Cubic Mg4Au4GaHg3 from first principles

This crystal was modelled from MgAuIn (F-43m; itself a constructed crystal) by replacing In by Ga, then replacing 75% of the Ga by Al in an ordered pattern, then replacing Al by Hg.

We optimised the atoms and lattice with plane-wave r2SCAN in our DFT code, keeping the symmetry. For comparison we relaxed it with the hybrid HSE06 (our DFT code), PBEsol (our DFT code) and the machine-learned potential MACE-MPA-0.

Computing times, on virtual CPUs of a shared AMD EPYC server
Method | k-points | One run
r2SCAN (our DFT code) | 6×6×6 | 82 s on 1 CPU
r2SCAN (VASP) | 6×6×6 | not given
PBEsol (our DFT code) | 6×6×6 | 48 s on 1 CPU
r2SCAN+rVV10 (VASP) | 6×6×6 | not given
TM (VASP) | 6×6×6 | not given
HSE06 (our DFT code) | 6×6×6 | 2.2 min on 12 CPUs
MACE-MPA-0 | n/a | under 1 s on 1 CPU
One run is the wall time to compute the 12-atom cell from scratch, at fixed geometry with those k-points, plus any analysis of its bands, orbitals and charges, which differs between methods.

HSE06 tends to make a metal's bands too wide and its moments too large, so a GGA is often nearer to measurement. The density of states is a broadened average over interpolated bands, and can be 20% or more from the value at the Fermi level itself.

The crystal is cubic (P-43m). Its primitive cell in POSCAR format:
Mg4Au4GaHg3
1.0
0 0 -6.3989
6.3989 0 0
0 -6.3989 0
Mg Hg Ga Au
4 3 1 4
Direct
0 0 0
0 0.5 0.5
0.5 0 0.5
0.5 0.5 0
0.5 0.5 0.5
0.5 0 0
0 0.5 0
0 0 0.5
0.2351 0.7649 0.2649
0.2351 0.2351 0.7351
0.7649 0.7649 0.7351
0.7649 0.2351 0.2649

Property | r2SCAN | HSE06 | PBEsol | MACE-MPA-0
Formation energy (eV/atom) | −0.318 | −0.300 | −0.316 | −0.310
Volume per atom (Å³) | 21.83 | 22.17 | 21.51 | 22.79
Bulk modulus (GPa) | n/a | 64 | 72 | 52
Density of states within 0.4 eV of E_F (states/eV per atom) | 0.41 | 0.39 | 0.42 | n/a
Highest phonon at Γ (cm⁻¹) | 228 | 222 | 233 | 203

It has no band gap in r2SCAN. It has none in HSE06 either.

At 0 K, r2SCAN finds no imaginary vibration at the zone centre.